Relaxed structures from a DFT study of randomly placed Ta vacancies in TaN (P-6m2); 2.9 per 100 lattice sites, or 6% of the Ta sites

They can include metastable forms, forms that only their symmetry keeps from distorting, and reference structures, such as a clean host or a free molecule. Many lattices were held, and may come from another functional. Learned potentials proposed many of the starting structures, and made any amorphous part.

A periodic cell (102 N and 96 Ta atoms), relaxed in PBEsol with the lattice free:
198
Lattice="8.78 -0.0064 -8.507 5.8439 10.1321 5.6693 7.3165 -7.6041 8.5012" pbc="T T T"
Ta 10.248 2.546 -5.822
Ta 8.763 -0.023 -5.682
N 11.611 -1.65 -4.271
N 7.305 0.745 -4.297
N 10.225 0.858 -4.276
N 8.891 3.415 -4.338
N 11.7 3.353 -4.289
N 8.771 -1.709 -4.244
Ta 13.169 7.594 -2.968
Ta 5.892 0.009 -2.853
Ta 8.734 0.005 -2.854
Ta 10.213 2.544 -2.885
Ta 8.794 5.013 -2.857
Ta 10.234 -2.559 -2.832
Ta 2.93 -0.002 -2.839
Ta 11.669 -0.049 -2.847
Ta 13.165 2.504 -2.845
Ta 11.711 5.039 -2.847
N 10.222 0.854 -1.454
N 11.718 8.436 -1.463
N 14.602 8.432 -1.453
N 13.242 -4.312 -1.395
N 10.266 -4.113 -1.417
N 5.834 -1.685 -1.421
N 8.773 -1.697 -1.438
N 11.604 -1.663 -1.401
N 14.71 -1.658 -1.369
N 7.299 0.744 -1.399
N 13.162 0.815 -1.437
N 4.389 0.867 -1.441
N 5.771 3.414 -1.409
N 8.864 3.418 -1.41
N 11.707 3.355 -1.44
N 14.628 3.376 -1.393
N 10.24 5.905 -1.434
N 13.173 5.902 -1.423
Ta 13.175 -2.577 -0.158
Ta 7.312 2.529 -0.155
Ta 14.619 -5.005 0.02
Ta 10.219 -2.559 -0.02
Ta 16.086 -2.576 -0.007
Ta 7.291 -2.54 0.004
Ta 0.043 0.018 0.002
Ta 2.888 0.012 0.002
Ta 5.836 -0.005 -0.007
Ta 8.758 -0.001 -0.017
Ta 11.684 -0.017 -0.019
Ta 14.636 -0.023 -0.006
Ta 10.243 2.54 -0.021
Ta 13.174 2.514 -0.002
Ta 16.081 2.514 0.013
Ta 4.356 2.566 -0.026
Ta 8.787 5.058 -0.014
Ta 11.704 5.071 -0.006
Ta 10.234 7.592 -0.009
Ta 13.148 7.584 -0.029
Ta 16.089 7.584 0.02
Ta 11.695 10.112 -0.017
Ta 14.63 5.057 0.153
N 14.628 -6.727 1.406
N 10.128 -4.188 1.412
N 13.256 -4.177 1.436
N 5.832 -1.694 1.449
N 8.762 -1.677 1.414
N 11.704 -1.71 1.362
N 14.627 -1.697 1.374
N 17.585 -1.708 1.408
N 1.461 0.742 1.442
N 10.238 0.846 1.409
N 13.156 0.834 1.418
N 16.096 0.815 1.42
N 4.372 0.851 1.402
N 7.309 0.861 1.384
N 14.629 3.27 1.394
N 3.009 3.428 1.444
N 5.874 3.362 1.377
N 8.769 3.37 1.387
N 11.719 3.381 1.426
N 7.306 5.914 1.427
N 10.234 5.897 1.423
N 16.198 5.942 1.446
N 13.077 5.961 1.383
N 8.781 8.439 1.424
N 11.69 8.444 1.419
N 15.993 -4.189 1.479
N 2.938 -1.7 1.45
N 17.544 3.378 1.475
Ta 11.687 -5.052 2.669
Ta 8.77 -5.056 2.826
Ta 7.316 -2.525 2.842
Ta 10.22 -2.539 2.814
Ta 13.152 -2.534 2.781
Ta 16.111 -2.533 2.816
Ta 2.902 -0.013 2.836
Ta 5.86 0.002 2.831
Ta 8.781 0.007 2.825
Ta 11.699 -0.001 2.824
Ta 14.621 -0.011 2.824
Ta 17.586 0.013 2.831
Ta 4.402 2.543 2.818
Ta 7.318 2.537 2.801
Ta 10.251 2.539 2.829
Ta 13.214 2.542 2.837
Ta 16.071 2.506 2.837
Ta 18.99 2.471 2.842
Ta 2.995 5.077 2.825
Ta 5.827 5.075 2.835
Ta 8.765 5.066 2.836
Ta 11.735 5.096 2.84
Ta 7.286 7.616 2.843
Ta 10.234 7.59 2.841
Ta 13.146 7.573 2.832
Ta 14.625 -5.042 2.945
Ta 4.395 -2.535 2.999
Ta 17.566 5.078 3.026
N 13.049 -4.172 4.15
N 11.717 -6.735 4.222
N 10.229 -4.237 4.242
N 11.707 -1.681 4.245
N 14.629 -1.715 4.238
N 17.58 -1.689 4.236
N 5.946 -1.633 4.226
N 13.156 0.835 4.25
N 16.086 0.818 4.246
N 17.529 3.287 4.193
N 11.717 3.384 4.247
N 7.322 -4.229 4.294
N 8.782 -1.691 4.254
N 4.385 0.826 4.261
N 10.248 0.845 4.258
N 7.315 0.854 4.251
N 18.945 0.883 4.293
N 14.647 3.277 4.287
N 5.866 3.372 4.25
N 8.777 3.377 4.253
N 20.486 3.372 4.264
N 4.405 5.802 4.295
N 7.3 5.91 4.26
N 10.226 5.905 4.264
N 13.074 5.95 4.3
N 8.783 8.438 4.261
N 5.927 8.493 4.302
Ta 14.649 5.098 5.521
Ta 11.738 -5.024 5.616
Ta 13.162 -2.578 5.641
Ta 5.815 -5.065 5.692
Ta 7.29 -2.503 5.675
Ta 10.259 -2.537 5.659
Ta 5.855 -0.037 5.67
Ta 8.778 -0.005 5.673
Ta 11.707 -0.005 5.695
Ta 14.623 -0.032 5.665
Ta 17.55 -0.004 5.658
Ta 7.315 2.53 5.675
Ta 10.242 2.531 5.683
Ta 13.178 2.527 5.675
Ta 16.11 2.523 5.661
Ta 18.963 2.545 5.657
Ta 5.847 5.051 5.704
Ta 8.769 5.064 5.701
Ta 11.69 5.074 5.688
Ta 7.314 7.606 5.689
Ta 10.224 7.599 5.712
Ta 8.775 -5.065 5.788
N 8.781 -6.843 7.046
N 7.216 -4.172 7.044
N 10.329 -4.191 7.021
N 14.64 3.398 7.05
N 8.781 -1.718 7.088
N 11.707 -1.675 7.102
N 14.634 -1.718 7.059
N 7.311 0.84 7.083
N 10.257 0.831 7.114
N 13.157 0.831 7.11
N 16.083 0.833 7.074
N 17.545 3.275 7.099
N 8.778 3.374 7.104
N 11.702 3.372 7.098
N 7.3 5.892 7.135
N 10.228 5.92 7.142
N 13.16 5.899 7.072
Ta 10.264 -2.587 8.499
Ta 13.153 -2.554 8.488
Ta 8.779 -0.008 8.508
Ta 14.636 -0.001 8.504
Ta 10.231 2.519 8.525
Ta 13.181 2.531 8.512
Ta 16.1 2.531 8.493
Ta 11.691 5.05 8.535
Ta 11.707 -0.006 8.642
Ta 8.782 5.063 8.576
N 11.711 -1.787 9.877
N 10.158 0.875 9.897
N 13.26 0.885 9.891
N 11.706 3.348 9.948
N 14.624 3.4 9.951
N 10.225 5.801 9.957
Ta 13.184 2.478 11.347

A periodic cell (102 N and 96 Ta atoms), relaxed in PBEsol with the lattice free:
198
Lattice="5.8498 -10.1395 2.8384 5.8483 0.0019 -11.3436 10.2375 7.6035 5.672" pbc="T T T"
N 7.315 0.832 -9.926
Ta 7.317 -2.531 -8.634
Ta 10.241 -7.604 -8.526
Ta 8.777 -5.078 -8.516
Ta 10.256 -2.532 -8.506
Ta 5.839 0 -8.502
Ta 8.782 0.006 -8.464
Ta 10.226 2.521 -8.493
N 8.784 -6.766 -7.096
N 11.699 -6.76 -7.1
N 7.318 -4.207 -7.091
N 10.242 -4.23 -7.092
N 13.156 -4.236 -7.101
N 11.707 -1.792 -7.119
N 5.865 -1.697 -7.111
N 8.791 -1.679 -7.071
N 7.312 0.84 -7.053
N 10.142 0.881 -7.077
N 13.262 0.897 -7.116
N 11.702 3.381 -7.099
Ta 10.232 -7.606 -5.673
Ta 13.155 -7.605 -5.663
Ta 8.778 -5.066 -5.678
Ta 11.698 -5.071 -5.673
Ta 14.611 -5.053 -5.676
Ta 7.344 -2.536 -5.696
Ta 10.272 -2.538 -5.671
Ta 13.111 -2.513 -5.664
Ta 16.053 -2.522 -5.675
Ta 2.92 0 -5.661
Ta 5.847 0.002 -5.667
Ta 10.241 2.499 -5.668
Ta 13.189 2.51 -5.662
Ta 16.112 2.537 -5.66
Ta 11.699 5.059 -5.702
Ta 14.648 5.095 -5.671
Ta 16.078 7.561 -5.671
Ta 14.592 0.04 -5.636
Ta 8.8 0.034 -5.52
N 14.616 -6.754 -4.25
N 7.384 -4.171 -4.305
N 16.09 -4.231 -4.28
N 18.989 -4.235 -4.279
N 8.798 -1.771 -4.296
N 17.54 -1.69 -4.258
N 19.02 0.84 -4.272
N 7.226 0.88 -4.288
N 11.699 3.386 -4.261
N 14.645 3.396 -4.258
N 13.149 5.905 -4.263
N 10.227 -9.295 -4.247
N 8.768 -6.764 -4.249
N 11.691 -6.759 -4.244
N 10.241 -4.236 -4.243
N 13.157 -4.228 -4.25
N 11.682 -1.784 -4.213
N 5.882 -1.705 -4.231
N 14.601 -1.664 -4.234
N 4.386 0.832 -4.242
N 16.077 0.836 -4.225
N 13.276 0.885 -4.163
N 10.239 0.962 -4.25
N 17.549 3.279 -4.218
N 8.772 3.376 -4.244
N 15.999 5.965 -4.218
Ta 11.672 0.05 -2.987
Ta 7.271 -7.581 -2.841
Ta 10.22 -7.599 -2.826
Ta 13.151 -7.604 -2.822
Ta 11.69 -5.077 -2.802
Ta 14.621 -5.079 -2.835
Ta 8.741 -5.048 -2.836
Ta 4.401 -2.566 -2.822
Ta 7.403 -2.567 -2.843
Ta 13.149 -2.551 -2.829
Ta 10.224 -2.547 -2.836
Ta 16.073 -2.545 -2.839
Ta 19.011 -2.54 -2.846
Ta 2.941 -0.007 -2.823
Ta 5.888 0.001 -2.826
Ta 17.551 0.006 -2.829
Ta 7.288 2.476 -2.823
Ta 10.232 2.5 -2.838
Ta 13.163 2.543 -2.826
Ta 16.113 2.533 -2.797
Ta 11.696 5.074 -2.832
Ta 14.624 5.079 -2.828
Ta 14.628 0.016 -2.682
N 3.026 -1.643 -1.454
N 13.059 0.895 -1.488
N 5.828 -6.859 -1.431
N 8.757 -6.755 -1.425
N 11.698 -6.748 -1.378
N 4.266 -4.153 -1.365
N 7.38 -4.179 -1.398
N 10.255 -4.236 -1.398
N 13.141 -4.234 -1.385
N 16.093 -4.233 -1.42
N 8.779 -1.766 -1.397
N 14.624 -1.797 -1.447
N 5.875 -1.701 -1.43
N 11.701 -1.653 -1.45
N 17.534 -1.69 -1.413
N 20.474 -1.684 -1.424
N 4.385 0.84 -1.399
N 7.229 0.889 -1.361
N 10.325 0.886 -1.41
N 16.171 0.915 -1.409
N 8.748 3.373 -1.414
N 11.697 3.403 -1.404
N 14.641 3.362 -1.368
N 13.157 5.913 -1.405
Ta 5.83 -5.064 -0.149
Ta 8.781 0.012 -0.14
Ta 7.296 -7.615 -0.013
Ta 10.242 -7.618 0.014
Ta 8.769 -5.055 -0.004
Ta 14.629 -5.067 0.005
Ta 4.362 -2.497 0.008
Ta 7.326 -2.536 -0.008
Ta 10.239 -2.526 -0.011
Ta 13.212 -2.529 0.001
Ta 16.051 -2.524 0.002
Ta 18.994 -2.53 0.003
Ta 2.938 -0.037 0.019
Ta 5.844 0.013 0.038
Ta 17.506 0.021 0.004
Ta 11.736 0.057 -0.05
Ta 4.413 2.541 0.013
Ta 7.251 2.544 0.007
Ta 10.237 2.544 -0.004
Ta 13.145 2.531 0.004
Ta 11.697 5.072 0.035
Ta 14.621 5.059 0.012
Ta 11.701 -5.07 0.14
Ta 16.101 2.504 0.154
N 7.314 -9.31 1.433
N 5.846 -6.752 1.378
N 8.782 -6.756 1.428
N 11.697 -6.848 1.387
N 4.392 -4.225 1.376
N 7.295 -4.238 1.39
N 10.153 -4.17 1.382
N 13.239 -4.179 1.377
N 16.093 -4.234 1.431
N 5.86 -1.676 1.444
N 8.786 -1.664 1.387
N 11.721 -1.688 1.401
N 17.544 -1.688 1.417
N 7.321 0.839 1.417
N 10.232 0.837 1.374
N 16.172 0.792 1.416
N 13.086 0.907 1.438
N 8.758 3.388 1.407
N 11.698 3.396 1.447
N 14.536 3.414 1.384
N 10.25 5.901 1.439
N 14.614 -1.776 1.469
N 3.021 -1.635 1.463
N 4.386 0.84 1.45
N 5.84 3.276 1.457
N 13.164 5.908 1.456
Ta 14.657 0.003 2.672
Ta 7.322 -7.612 2.832
Ta 5.853 -5.079 2.798
Ta 8.807 -5.043 2.829
Ta 14.594 -5.05 2.844
Ta 10.222 -2.568 2.825
Ta 13.174 -2.586 2.826
Ta 7.315 -2.545 2.828
Ta 16.079 -2.548 2.842
Ta 8.783 0.012 2.813
Ta 11.7 -0.003 2.814
Ta 7.317 2.524 2.841
Ta 10.24 2.529 2.834
Ta 13.167 2.551 2.836
Ta 8.775 5.091 2.838
Ta 5.859 -0.003 2.988
Ta 11.704 5.068 2.977
N 8.78 -6.757 4.249
N 11.692 -1.702 4.238
N 14.612 -1.68 4.215
N 13.183 0.845 4.209
N 11.697 3.274 4.215
N 10.158 5.961 4.229
N 10.143 -4.166 4.281
N 13.242 -4.178 4.282
N 8.762 -1.661 4.262
N 17.555 -1.699 4.259
N 10.233 0.832 4.257
N 8.788 3.397 4.278
Ta 11.692 -5.072 5.527
Ta 14.626 -0.004 5.624
Ta 13.164 -2.53 5.657
Ta 16.08 -2.539 5.672
Ta 11.694 0 5.666
Ta 13.115 2.543 5.666
N 14.628 -1.682 7.083

A periodic cell (102 N and 96 Ta atoms), relaxed in PBEsol with the lattice free:
198
Lattice="-7.3136 7.6043 5.6763 -10.2299 -7.5968 -2.8365 1.4632 -7.5994 11.3467" pbc="T T T"
N -8.832 -6.698 -1.393
Ta -10.206 -7.607 -0.023
Ta -8.766 -5.051 -0.002
Ta -5.829 -5.075 -0.004
Ta -7.284 -2.533 0.013
Ta -4.351 -2.529 0.023
Ta -11.685 -5.073 0.131
N -11.715 -6.914 1.295
N -10.143 -9.235 1.445
N -8.763 -6.746 1.394
N -13.225 -4.171 1.396
N -10.149 -4.17 1.392
N -7.301 -4.225 1.428
N -4.378 -4.219 1.435
N -14.62 -1.765 1.398
N -5.828 -1.78 1.401
N -11.71 -1.698 1.443
N -8.756 -1.673 1.441
N -3.033 -1.71 1.433
N -4.382 0.948 1.447
N -1.383 0.878 1.497
Ta -2.982 0.001 2.675
Ta -8.765 -10.119 2.815
Ta -10.262 -7.591 2.799
Ta -7.311 -7.592 2.797
Ta -5.844 -5.066 2.832
Ta -8.799 -5.025 2.826
Ta -13.229 -2.565 2.834
Ta -10.219 -2.551 2.836
Ta -7.259 -2.516 2.845
Ta -4.379 -2.511 2.841
Ta -11.721 0.014 2.837
Ta -8.734 0.025 2.848
Ta -7.318 2.499 2.857
Ta -4.396 2.506 2.855
N -8.77 -11.818 4.25
N -10.242 -9.295 4.208
N -7.306 -9.281 4.237
N -5.849 -6.762 4.244
N -8.776 -6.748 4.223
N -7.304 -4.224 4.243
N -4.378 -4.22 4.242
N -11.707 -1.698 4.229
N -8.756 -1.672 4.238
N -3.032 -1.613 4.246
N -10.228 0.832 4.248
N -11.701 -6.864 4.269
N -1.467 -4.309 4.286
N -13.249 -4.177 4.292
N -10.149 -4.167 4.274
N -14.628 -1.776 4.295
N -5.848 -1.748 4.296
N -13.068 0.889 4.281
N -7.37 0.889 4.311
N -4.271 0.913 4.298
N -11.702 3.377 4.256
N -8.766 3.4 4.288
N -5.86 3.375 4.26
Ta -11.696 -5.07 5.523
Ta -1.462 -2.532 5.516
Ta -14.61 0.005 5.53
Ta -10.246 -7.611 5.647
Ta -2.892 0.004 5.609
Ta -8.774 -10.13 5.661
Ta -7.31 -7.599 5.664
Ta -4.384 -7.604 5.69
Ta -14.631 -5.098 5.655
Ta -8.767 -5.056 5.662
Ta -5.847 -5.078 5.676
Ta -2.923 -5.078 5.681
Ta -16.115 -2.514 5.662
Ta -13.176 -2.543 5.66
Ta -10.218 -2.53 5.665
Ta -7.284 -2.539 5.674
Ta -4.405 -2.53 5.662
Ta -11.685 0.009 5.671
Ta -8.765 0.02 5.682
Ta -5.838 0.017 5.666
Ta -10.23 2.54 5.686
Ta -7.331 2.536 5.685
Ta -4.368 2.569 5.667
Ta -5.827 5.102 5.676
Ta -8.809 5.106 5.83
N -5.841 -1.752 7.047
N -4.27 0.911 6.99
N -7.207 6.02 7.027
N -8.778 -11.809 7.108
N -10.243 -9.29 7.079
N -7.308 -9.29 7.092
N -4.381 -9.289 7.11
N -8.773 -6.757 7.085
N -5.845 -6.763 7.107
N -2.918 -6.766 7.141
N -11.697 -6.749 7.053
N -13.153 -4.225 7.051
N -10.241 -4.222 7.061
N -7.314 -4.219 7.1
N -4.386 -4.221 7.102
N -1.469 -4.209 7.068
N -14.62 -1.676 7.052
N -11.689 -1.685 7.09
N -8.754 -1.677 7.109
N -2.933 -1.681 7.063
N -13.165 0.84 7.068
N -10.238 0.846 7.111
N -7.361 0.887 7.057
N -8.767 3.324 7.064
N -5.881 3.376 7.108
Ta -8.757 -15.103 8.506
Ta -10.228 -12.702 8.545
Ta -7.314 -12.689 8.51
Ta -11.697 -10.138 8.515
Ta -8.774 -10.137 8.513
Ta -5.84 -10.142 8.52
Ta -13.153 -7.584 8.52
Ta -10.236 -7.598 8.5
Ta -7.31 -7.6 8.516
Ta -14.605 -5.064 8.496
Ta -11.69 -5.063 8.475
Ta -8.773 -5.06 8.505
Ta -5.852 -5.057 8.522
Ta -2.939 -5.066 8.53
Ta -0.001 -5.064 8.513
Ta -13.155 -2.529 8.492
Ta -10.22 -2.523 8.508
Ta -7.264 -2.506 8.514
Ta -4.425 -2.514 8.504
Ta -1.48 -2.534 8.474
Ta -11.691 0.005 8.511
Ta -8.74 0.027 8.522
Ta -2.958 0.019 8.476
Ta -7.391 2.489 8.509
Ta -10.205 2.55 8.518
Ta -4.386 -7.593 8.563
Ta -1.465 -7.602 8.677
N -8.779 -11.814 9.943
N -5.836 -11.832 9.919
N -10.232 -9.288 9.924
N -7.303 -9.288 9.929
N -14.619 -6.759 9.924
N -11.704 -6.753 9.941
N -8.774 -6.75 9.927
N -3.024 -6.717 9.948
N 0.076 -6.703 9.91
N -13.149 -4.217 9.914
N -10.234 -4.214 9.922
N -7.319 -4.215 9.931
N -4.381 -4.212 9.934
N -1.463 -4.23 9.945
N -11.694 -1.685 9.93
N -8.762 -1.675 9.934
N -2.935 -1.679 9.913
N -10.243 0.839 9.932
N -5.87 3.371 9.898
N -13.158 -9.27 9.957
N -4.365 -9.276 9.98
N -5.845 -6.76 9.962
N -5.847 -1.786 9.968
N -7.393 0.887 9.976
N -4.299 0.892 9.958
Ta -5.847 0.002 11.224
Ta -10.229 -7.588 11.349
Ta -14.628 -5.06 11.343
Ta -11.683 -5.063 11.344
Ta -13.158 -2.53 11.347
Ta -7.335 2.526 11.347
Ta -11.713 -10.14 11.358
Ta -8.756 -10.129 11.353
Ta -7.308 -7.586 11.357
Ta -8.772 -5.056 11.354
Ta -5.855 -5.066 11.361
Ta -2.917 -5.107 11.371
Ta -10.232 -2.523 11.364
Ta -7.306 -2.533 11.367
Ta -4.39 -2.535 11.353
Ta -8.777 0.008 11.391
Ta -13.156 -7.593 11.477
Ta -4.356 -7.567 11.523
N -14.698 -6.704 12.732
N -11.607 -6.704 12.736
N -5.926 -6.709 12.736
N -8.771 -6.767 12.784
N -13.156 -4.228 12.776
N -10.235 -4.212 12.781
N -7.307 -4.208 12.791
N -4.384 -4.218 12.784
N -1.455 -4.231 12.793
N -8.769 -1.673 12.821
N -5.853 -1.671 12.755
N -7.317 0.84 12.779
Ta -11.69 -5.11 14.186
Ta -8.767 -5.07 14.198
Ta -10.224 -2.537 14.215
Ta -7.311 -2.532 14.231
Ta -4.392 -2.536 14.195
Ta -5.857 0.027 14.174
N -8.752 -1.786 15.62
N -5.864 -1.658 15.657
